Relaxed structures: Imma Zn2SnO4(100) [spinel (110)] on C2/c SrAl4O7(001)

2 cells of Zn2SnO4(100) on 2 of SrAl4O7(001), with [001] along [010]; the film is strained by +4.3% and +4.1% in the plane and −3.3% along its normal. The learned potential PET-MAD placed the film on the substrate, for up to three pairs of terminations. DFT then relaxed up to 6 Å on each side of the interface, with the rest of the substrate held and the rest of the film rigid, and the same atoms of each slab alone.

The interface (56 Al, 226 O, 32 Sn, 14 Sr and 64 Zn atoms), relaxed in r2SCAN+rVV10:
392
Lattice="-5.1318 7.4076 0 -10.6926 -7.4076 0 0 0 56" pbc="T T F"
O -10.312 3.321 7.303
O -2.399 3.321 7.303
O -10.161 -6.094 7.461
O -7.38 1.314 7.461
O -14.143 -1.372 7.818
O -6.231 -1.372 7.818
O -9.19 -0.675 7.896
O -1.278 -0.675 7.896
Al -15.4 -0.3 8.104
Al -7.488 -0.3 8.104
Sr -10.671 1.319 8.072
Sr -2.759 1.319 8.072
Al -9.097 -5.103 8.258
Al -13.264 -2.75 8.319
Al -5.352 -2.75 8.319
Al -6.316 2.304 8.258
O -9.17 -3.479 8.667
Al -9.922 -1.957 8.719
O -6.39 3.929 8.667
Al -7.141 5.45 8.719
O -11.653 -2.025 8.952
O -3.741 -2.025 8.952
O -13.058 1.572 9.304
O -5.146 1.572 9.304
O -5.875 -3.346 9.957
O -15.261 -0.106 9.999
O -7.349 -0.106 9.999
O -3.095 4.062 9.957
O -9.68 1.507 10.404
O -1.768 1.507 10.404
O -9.772 -1.424 10.556
Al -13.706 0.538 10.59
Al -5.794 0.539 10.59
O -6.992 5.983 10.556
Al -11.573 -1.785 10.719
Al -3.66 -1.785 10.719
Sr -8.083 -3.609 10.909
Al -8.849 0.094 10.903
Al -0.937 0.094 10.903
Sr -5.303 3.799 10.909
Al -10.187 3.017 11.071
Al -2.275 3.017 11.071
O -12.531 -0.51 11.309
O -4.619 -0.509 11.309
O -11.681 -3.277 11.677
O -8.9 4.131 11.677
O -8.967 -5.774 11.924
O -6.186 1.633 11.924
O -11.263 2.734 12.428
O -3.351 2.734 12.428
O -8.483 0.217 12.691
O -0.571 0.217 12.691
O -7.747 -2.526 13.076
O -4.966 4.882 13.076
Al -10.048 -6.008 13.27
Al -7.268 1.4 13.27
Al -11.4 -3.07 13.43
Al -8.62 4.337 13.43
O -10.554 -1.552 13.508
O -2.642 -1.552 13.508
Sr -12.014 0.555 13.508
Sr -4.102 0.555 13.508
Al -8.835 -1.294 13.585
Al -6.055 6.114 13.585
Al -6.561 -3.591 13.746
Al -3.78 3.816 13.746
O -10.629 -4.523 13.939
O -7.848 2.885 13.939
O -12.939 -2.869 14.324
O -5.026 -2.869 14.324
O -14.318 0.618 14.587
O -6.405 0.618 14.587
O -7.16 -4.534 15.087
O -4.38 2.873 15.087
O -8.539 -1.047 15.35
O -5.759 6.361 15.35
O -10.849 0.606 15.735
O -2.937 0.606 15.735
Al -14.917 -0.325 15.928
Al -7.005 -0.325 15.928
Al -12.642 -2.623 16.089
Al -4.73 -2.623 16.089
Sr -9.464 -4.471 16.166
O -10.924 -2.364 16.166
Al -10.078 -0.846 16.244
Al -2.165 -0.846 16.244
Sr -6.684 2.936 16.166
O -8.143 5.043 16.166
Al -11.43 2.091 16.404
Al -3.517 2.091 16.404
O -13.731 -1.391 16.598
O -5.819 -1.391 16.598
O -10.214 3.274 16.983
O -2.302 3.274 16.983
O -10.215 -6.651 17.246
O -7.434 0.757 17.246
O -12.523 1.861 17.746
O -4.611 1.861 17.746
O -9.743 -0.655 18.009
O -1.831 -0.655 18.009
O -9.007 -3.399 18.394
O -6.226 4.009 18.394
Al -8.528 0.527 18.587
Al -0.615 0.527 18.587
Al -12.66 -3.943 18.748
Al -9.88 3.464 18.748
O -11.814 -2.425 18.825
O -3.902 -2.425 18.825
Sr -13.274 -0.318 18.825
Sr -5.361 -0.318 18.825
Al -10.095 -2.166 18.903
Al -7.315 5.241 18.903
Al -7.82 -4.464 19.063
Al -5.04 2.943 19.063
O -11.889 -5.395 19.257
O -9.108 2.012 19.257
O -6.286 -3.742 19.642
O -3.506 3.665 19.642
O -15.604 -0.239 19.923
O -7.721 -0.211 19.946
O -5.684 1.93 20.32
O -8.424 -5.412 20.404
O -9.791 -1.906 20.675
O -7.005 5.437 20.665
O -4.197 -0.295 21.016
O -12.108 -0.261 21.142
Al -5.447 6.163 21.241
Al -8.285 -1.191 21.285
Al -6.03 -3.481 21.382
O -12.083 -3.277 21.441
Sr -7.933 1.904 21.408
Al -3.387 -1.69 21.531
Al -3.132 3.89 21.469
Sr -10.811 -5.433 21.58
Al -11.316 -1.726 21.61
Al -4.791 1.213 21.658
O -9.421 4.174 21.747
O -6.89 -2.074 21.763
Al -12.703 1.247 21.758
O -4.174 5.209 21.851
O -3.541 2.322 22.158
O -11.486 2.463 22.283
O -0.799 -0.268 22.626
O -8.725 -0.227 22.709
O -5.994 0.962 22.908
O -13.794 1.204 23.134
O -3.086 -1.698 23.315
O -10.973 -1.627 23.395
Al -8.948 4.119 23.601
O -7.967 2.76 23.682
O -13.255 -3.358 23.815
Al -1.973 -0.439 23.902
O -7.885 -3.419 24.014
Sr -6.621 -1.168 24.018
Al -9.918 -0.286 24.015
Al -3.582 2.632 24.048
O -10.567 -4.509 24.096
Al -11.495 2.734 24.12
O -5.217 3.343 24.096
Al -11.594 -3.116 24.206
Al -6.439 2.154 24.161
Al -8.892 -4.869 24.262
Sr -14.77 -1.497 24.259
O -2.888 0.98 24.28
O -5.288 -3.293 24.464
O -10.654 1.207 24.481
O -1.192 -0.816 25.456
O -7.587 -5.153 25.61
O -9.207 -0.85 25.598
O -6.505 1.11 25.64
O -11.813 -2.678 25.892
O -3.675 2.754 25.951
Zn -7.715 -3.199 26.061
Zn -2.303 0.764 26.149
Zn -11.022 1.461 26.519
O -6.79 -1.57 26.765
O -14.446 -1.851 26.978
Sn -7.945 0.218 26.967
O -9.139 1.806 27.083
Sn -5.231 2.057 27.106
Zn -5.785 5.488 27.064
O -12.109 -5.284 27.243
Sn -13.258 -3.499 27.176
O -9.33 -3.313 27.178
Sn -10.582 -1.686 27.156
O -11.792 -0.14 27.208
O -3.989 0.357 27.196
O -6.463 3.644 27.169
Zn -10.262 -4.958 27.52
Zn -5.006 -1.252 27.48
Zn -8.052 3.052 28.219
Zn -13.345 -0.67 28.291
O -6.524 0.924 28.333
O -9.143 -0.8 28.417
O -11.895 -2.672 28.513
O -9.372 -6.308 28.586
O -6.804 -4.28 28.614
O -4.052 -2.572 28.56
O -1.377 -0.727 28.595
O -3.898 2.936 28.554
Zn -8.047 -2.539 28.693
Zn -2.729 1.223 28.72
O -6.59 -1.836 29.943
O -14.57 -1.433 29.915
Zn -10.038 0.405 29.905
O -9.228 2.284 29.919
Sn -10.711 -7.245 29.978
O -11.945 -5.594 30.022
Sn -8.004 -5.373 29.956
O -9.174 -3.653 30.02
Sn -5.38 -3.533 29.953
Sn -2.679 -1.677 29.97
Zn -5.852 0.045 30.015
O -3.804 0.059 30.013
O -12.068 0.31 29.981
O -6.753 4.001 29.982
Zn -4.734 4.095 29.974
Zn -11.195 -3.703 30.064
O -9.378 -6.285 31.328
O -6.712 -4.429 31.328
O -4.032 -2.581 31.328
O -1.366 -0.725 31.328
Zn -7.992 -2.578 31.407
Zn -13.23 -0.725 31.408
Zn -2.646 1.126 31.407
Zn -7.883 2.979 31.408
O -11.95 -2.576 31.489
O -9.273 -0.73 31.489
O -6.604 1.127 31.489
O -3.926 2.974 31.489
Zn -10.145 -5.189 32.856
Sn -13.285 -3.505 32.854
O -9.349 -3.29 32.855
O -14.374 -1.75 32.854
Sn -10.612 -1.654 32.856
O -6.846 -1.554 32.854
Zn -4.799 -1.485 32.856
O -11.87 -0.015 32.855
Sn -7.939 0.199 32.854
O -4.003 0.414 32.855
Zn -11.076 1.886 32.856
O -9.028 1.954 32.854
Sn -5.265 2.05 32.856
O -1.5 2.15 32.854
O -6.524 3.689 32.855
Zn -5.73 5.589 32.856
O -11.951 -2.577 34.221
O -9.271 -0.729 34.222
O -6.605 1.127 34.221
O -3.925 2.975 34.222
Zn -7.991 -2.577 34.301
Zn -13.232 -0.726 34.301
Zn -2.644 1.127 34.301
Zn -7.885 2.978 34.301
O -9.38 -6.286 34.383
O -6.711 -4.428 34.382
O -4.034 -2.582 34.383
O -1.365 -0.725 34.382
Sn -10.719 -7.21 35.749
Sn -8.046 -5.357 35.747
Zn -11.184 -3.67 35.749
O -9.135 -3.602 35.747
Sn -5.373 -3.506 35.749
O -6.631 -1.867 35.749
Sn -2.7 -1.653 35.747
O -14.588 -1.438 35.749
Zn -5.837 0.034 35.749
O -3.789 0.102 35.747
O -12.085 0.298 35.748
Zn -10.038 0.366 35.749
O -1.285 1.837 35.749
O -9.242 2.266 35.749
O -6.739 4.002 35.748
Zn -4.691 4.07 35.749
O -9.378 -6.285 37.115
O -6.712 -4.429 37.115
O -4.032 -2.581 37.115
O -1.366 -0.725 37.115
Zn -7.992 -2.578 37.195
Zn -13.23 -0.725 37.195
Zn -2.646 1.126 37.195
Zn -7.883 2.979 37.195
O -11.95 -2.576 37.276
O -9.273 -0.73 37.276
O -6.604 1.127 37.276
O -3.926 2.974 37.276
Zn -10.145 -5.189 38.643
Sn -13.285 -3.505 38.641
O -9.349 -3.29 38.643
O -14.374 -1.75 38.641
Sn -10.612 -1.654 38.643
O -6.846 -1.554 38.641
Zn -4.799 -1.485 38.643
O -11.87 -0.015 38.642
Sn -7.939 0.199 38.641
O -4.003 0.414 38.643
Zn -11.076 1.886 38.643
O -9.028 1.954 38.641
Sn -5.265 2.05 38.643
O -1.5 2.15 38.641
O -6.524 3.689 38.642
Zn -5.73 5.589 38.643
O -11.951 -2.577 40.009
O -9.271 -0.729 40.009
O -6.605 1.127 40.009
O -3.925 2.975 40.009
Zn -7.991 -2.577 40.088
Zn -13.232 -0.726 40.088
Zn -2.644 1.127 40.088
Zn -7.885 2.978 40.088
O -9.38 -6.286 40.17
O -6.711 -4.428 40.169
O -4.034 -2.582 40.17
O -1.365 -0.725 40.169
Sn -10.719 -7.21 41.537
Sn -8.046 -5.357 41.534
Zn -11.184 -3.67 41.536
O -9.135 -3.602 41.534
Sn -5.373 -3.506 41.537
O -6.631 -1.867 41.536
Sn -2.7 -1.653 41.534
O -14.588 -1.438 41.536
Zn -5.837 0.034 41.536
O -3.789 0.102 41.534
O -12.085 0.298 41.535
Zn -10.038 0.366 41.537
O -1.285 1.837 41.536
O -9.242 2.266 41.536
O -6.739 4.002 41.535
Zn -4.691 4.07 41.537
O -9.378 -6.285 42.903
O -6.712 -4.429 42.902
O -4.032 -2.581 42.903
O -1.366 -0.725 42.902
Zn -7.992 -2.578 42.982
Zn -13.23 -0.725 42.982
Zn -2.646 1.126 42.982
Zn -7.883 2.979 42.982
O -11.95 -2.576 43.063
O -9.273 -0.73 43.063
O -6.604 1.127 43.063
O -3.926 2.974 43.063
Sn -13.273 -3.514 44.422
O -9.353 -3.29 44.418
O -14.382 -1.764 44.423
Sn -10.607 -1.669 44.424
O -6.848 -1.554 44.419
O -11.858 -0.015 44.426
Sn -7.927 0.189 44.422
O -4.007 0.413 44.418
Zn -11.108 1.918 44.429
O -9.036 1.94 44.423
Sn -5.261 2.035 44.424
O -1.502 2.15 44.419
O -6.511 3.688 44.426
Zn -5.762 5.622 44.429
Zn -10.116 -5.222 44.464
Zn -4.77 -1.518 44.464
O -11.945 -2.584 45.793
O -9.286 -0.709 45.804
Zn -13.329 -0.59 45.755
O -6.599 1.119 45.793
O -3.94 2.995 45.804
Zn -7.982 3.114 45.755
O -9.35 -6.328 46.004
O -6.666 -4.492 45.981
Zn -8.006 -2.556 46.027
O -4.003 -2.624 46.004
O -1.32 -0.788 45.981
Zn -2.66 1.148 46.027
Zn -11.001 -3.941 46.884
Zn -5.655 -0.237 46.884
Zn -10.179 0.575 46.983
Zn -4.832 4.279 46.983
O -11.926 -5.532 47.235
O -9.188 -3.639 47.232
O -6.58 -1.829 47.235
O -3.842 0.064 47.232
O -14.538 -1.533 47.343
O -12.018 0.214 47.348
O -9.192 2.171 47.343
O -6.672 3.918 47.348
Sn -10.798 -7.19 47.466
Sn -8.033 -5.276 47.468
Sn -5.451 -3.486 47.466
Sn -2.687 -1.572 47.468
Zn -13.305 -0.623 48.473
Zn -7.959 3.081 48.473
O -6.627 -4.548 48.672
O -1.281 -0.844 48.672
O -14.387 0.944 48.693
O -9.041 4.647 48.693

The strained slab of Imma Zn2SnO4(100) [spinel (110)] alone (128 O, 32 Sn and 64 Zn atoms), relaxed in r2SCAN+rVV10:
224
Lattice="-5.1318 7.4076 0 -10.6926 -7.4076 0 0 0 36" pbc="T T F"
O -11.867 -2.691 6.526
O -9.146 -0.908 6.507
O -6.521 1.012 6.525
O -3.8 2.795 6.509
Zn -8.055 -2.485 6.705
Zn -2.708 1.219 6.706
Sn -13.267 -3.433 7.734
Sn -10.681 -1.641 7.735
Sn -7.921 0.27 7.734
Sn -5.335 2.062 7.735
O -9.297 -3.374 7.854
O -6.786 -1.634 7.854
O -3.95 0.33 7.854
O -1.44 2.07 7.854
O -14.421 -1.797 7.963
O -11.807 0.014 7.962
O -9.075 1.907 7.963
O -6.461 3.717 7.962
Zn -10.299 -4.956 8.241
Zn -4.953 -1.252 8.241
Zn -10.888 1.605 8.348
Zn -5.541 5.308 8.347
O -11.889 -2.659 9.213
O -9.242 -0.77 9.202
Zn -13.253 -0.691 9.159
O -6.544 1.044 9.213
O -3.896 2.934 9.201
Zn -7.907 3.013 9.159
O -9.393 -6.264 9.395
O -6.702 -4.437 9.409
O -4.047 -2.56 9.395
Zn -8.085 -2.442 9.438
O -1.355 -0.734 9.409
Zn -2.738 1.262 9.438
Zn -10.004 0.329 10.739
Zn -4.658 4.032 10.739
Sn -10.713 -7.221 10.777
O -11.96 -5.573 10.769
Sn -8.033 -5.364 10.776
Zn -11.211 -3.639 10.777
O -9.139 -3.617 10.769
Sn -5.367 -3.517 10.777
O -6.614 -1.869 10.769
Sn -2.686 -1.66 10.776
O -14.595 -1.434 10.771
Zn -5.865 0.065 10.777
O -3.792 0.087 10.768
O -12.086 0.304 10.77
O -9.249 2.27 10.772
O -6.74 4.007 10.77
O -9.377 -6.284 12.133
O -6.711 -4.428 12.133
O -4.03 -2.58 12.133
O -1.365 -0.724 12.133
Zn -7.991 -2.577 12.212
Zn -13.228 -0.724 12.212
Zn -2.645 1.127 12.212
Zn -7.882 2.98 12.212
O -11.949 -2.576 12.293
O -9.271 -0.729 12.294
O -6.603 1.128 12.293
O -3.925 2.974 12.294
Zn -10.143 -5.189 13.66
Sn -13.284 -3.504 13.658
O -9.348 -3.289 13.66
O -14.373 -1.749 13.658
Sn -10.61 -1.653 13.661
O -6.845 -1.553 13.659
Zn -4.797 -1.485 13.66
O -11.869 -0.014 13.66
Sn -7.937 0.2 13.658
O -4.002 0.415 13.66
Zn -11.075 1.886 13.66
O -9.027 1.954 13.658
Sn -5.264 2.051 13.661
O -1.499 2.151 13.659
O -6.523 3.689 13.66
Zn -5.728 5.59 13.66
O -11.95 -2.576 15.026
O -9.269 -0.728 15.026
O -6.604 1.127 15.026
O -3.923 2.976 15.026
Zn -7.989 -2.576 15.106
Zn -13.23 -0.725 15.106
Zn -2.643 1.128 15.106
Zn -7.884 2.979 15.106
O -9.378 -6.285 15.187
O -6.71 -4.428 15.187
O -4.032 -2.581 15.187
O -1.363 -0.724 15.187
Sn -10.717 -7.209 16.554
Sn -8.045 -5.356 16.552
Zn -11.182 -3.669 16.554
O -9.134 -3.601 16.552
Sn -5.371 -3.505 16.554
O -6.63 -1.866 16.553
Sn -2.698 -1.652 16.552
O -14.587 -1.437 16.554
Zn -5.836 0.034 16.554
O -3.788 0.103 16.552
O -12.084 0.299 16.552
Zn -10.036 0.367 16.554
O -1.284 1.837 16.553
O -9.241 2.267 16.554
O -6.738 4.003 16.552
Zn -4.69 4.071 16.554
O -9.377 -6.284 17.92
O -6.711 -4.428 17.92
O -4.03 -2.58 17.92
O -1.365 -0.724 17.92
Zn -7.991 -2.577 17.999
Zn -13.228 -0.724 17.999
Zn -2.645 1.127 17.999
Zn -7.882 2.98 17.999
O -11.949 -2.576 18.08
O -9.271 -0.729 18.081
O -6.603 1.128 18.08
O -3.925 2.974 18.081
Zn -10.143 -5.189 19.448
Sn -13.284 -3.504 19.445
O -9.348 -3.289 19.447
O -14.373 -1.749 19.445
Sn -10.61 -1.653 19.448
O -6.845 -1.553 19.446
Zn -4.797 -1.485 19.448
O -11.869 -0.014 19.447
Sn -7.937 0.2 19.445
O -4.002 0.415 19.447
Zn -11.075 1.886 19.447
O -9.027 1.954 19.445
Sn -5.264 2.051 19.448
O -1.499 2.151 19.446
O -6.523 3.689 19.447
Zn -5.728 5.59 19.447
O -11.95 -2.576 20.813
O -9.269 -0.728 20.814
O -6.604 1.127 20.813
O -3.923 2.976 20.814
Zn -7.989 -2.576 20.893
Zn -13.23 -0.725 20.893
Zn -2.643 1.128 20.893
Zn -7.884 2.979 20.893
O -9.378 -6.285 20.974
O -6.71 -4.428 20.974
O -4.032 -2.581 20.974
O -1.363 -0.724 20.974
Sn -10.717 -7.209 22.341
Sn -8.045 -5.356 22.339
Zn -11.182 -3.669 22.341
O -9.134 -3.601 22.339
Sn -5.371 -3.505 22.341
O -6.63 -1.866 22.34
Sn -2.698 -1.652 22.339
O -14.587 -1.437 22.341
Zn -5.836 0.034 22.341
O -3.788 0.103 22.339
O -12.084 0.299 22.339
Zn -10.036 0.367 22.341
O -1.284 1.837 22.34
O -9.241 2.267 22.341
O -6.738 4.003 22.339
Zn -4.69 4.071 22.341
O -9.377 -6.284 23.707
O -6.711 -4.428 23.707
O -4.03 -2.58 23.707
O -1.365 -0.724 23.707
Zn -7.991 -2.577 23.786
Zn -13.228 -0.724 23.787
Zn -2.645 1.127 23.786
Zn -7.882 2.98 23.787
O -11.949 -2.576 23.867
O -9.271 -0.729 23.868
O -6.603 1.128 23.867
O -3.925 2.974 23.868
Sn -13.271 -3.514 25.227
O -9.352 -3.29 25.223
O -14.38 -1.763 25.228
Sn -10.606 -1.668 25.229
O -6.847 -1.553 25.224
O -11.856 -0.015 25.23
Sn -7.925 0.19 25.227
O -4.005 0.414 25.223
Zn -11.107 1.919 25.233
O -9.034 1.94 25.228
Sn -5.259 2.036 25.229
O -1.5 2.15 25.224
O -6.51 3.689 25.23
Zn -5.761 5.623 25.233
Zn -10.114 -5.221 25.269
Zn -4.768 -1.517 25.269
O -11.944 -2.584 26.597
O -9.285 -0.708 26.608
Zn -13.327 -0.589 26.559
O -6.597 1.12 26.597
O -3.938 2.995 26.608
Zn -7.981 3.114 26.559
O -9.348 -6.327 26.808
O -6.665 -4.491 26.786
Zn -8.004 -2.555 26.832
O -4.002 -2.623 26.808
O -1.319 -0.787 26.786
Zn -2.658 1.149 26.832
Zn -11 -3.94 27.688
Zn -5.653 -0.236 27.688
Zn -10.177 0.576 27.787
Zn -4.831 4.28 27.787
O -11.925 -5.532 28.04
O -9.187 -3.639 28.037
O -6.578 -1.828 28.04
O -3.84 0.065 28.037
O -14.537 -1.532 28.147
O -9.19 2.172 28.147
O -12.017 0.215 28.152
O -6.671 3.918 28.152
Sn -10.796 -7.189 28.271
Sn -8.032 -5.275 28.272
Sn -5.45 -3.485 28.271
Sn -2.685 -1.572 28.272
Zn -13.304 -0.622 29.277
Zn -7.957 3.082 29.277
O -6.625 -4.547 29.477
O -1.279 -0.843 29.477
O -14.385 0.944 29.497
O -9.039 4.648 29.497
